Relaxed crystal structures

Mn4AlB4 (Immm), relaxed in r2SCAN:
{"group": "Immm", "cell": {"a": 2.971, "b": 18.923, "c": 2.926}, "sites": [["Al", "2a", 0, 0, 0], ["Mn", "4g", 0, 0.4149, 0], ["Mn", "4h", 0, 0.2082, 0.5], ["B", "4g", 0, 0.121, 0], ["B", "4h", 0, 0.3283, 0.5]]}

V8MnAl (P4/m), relaxed in r2SCAN:
{"group": "P4/m", "cell": {"a": 6.671, "c": 3.028}, "sites": [["Al", "1a", 0, 0, 0], ["Mn", "1d", 0.5, 0.5, 0.5], ["V", "4j", 0.2002, 0.3937, 0], ["V", "4k", 0.3169, 0.099, 0.5]]}

Co5Be4Al (P4/mmm), relaxed in r2SCAN:
{"group": "P4/mmm", "cell": {"a": 2.658, "c": 12.96}, "sites": [["Al", "1a", 0, 0, 0], ["Co", "2h", 0.5, 0.5, 0.1149], ["Be", "2g", 0, 0, 0.2111], ["Co", "2h", 0.5, 0.5, 0.3081], ["Be", "2g", 0, 0, 0.4012], ["Co", "1d", 0.5, 0.5, 0.5]]}

Mn4AlB5 (Cmcm), relaxed in r2SCAN:
{"group": "Cmcm", "cell": {"a": 2.955, "b": 40.339, "c": 2.978}, "sites": [["Al", "4c", 0, 0.0682, 0.25], ["Mn", "4c", 0, 0.471, 0.25], ["Mn", "4c", 0, 0.3916, 0.25], ["Mn", "4c", 0, 0.6692, 0.25], ["Mn", "4c", 0, 0.2703, 0.25], ["B", "4c", 0, 0.0115, 0.25], ["B", "4c", 0, 0.1247, 0.25], ["B", "4c", 0, 0.8525, 0.25], ["B", "4c", 0, 0.8094, 0.25], ["B", "4c", 0, 0.2139, 0.25]]}
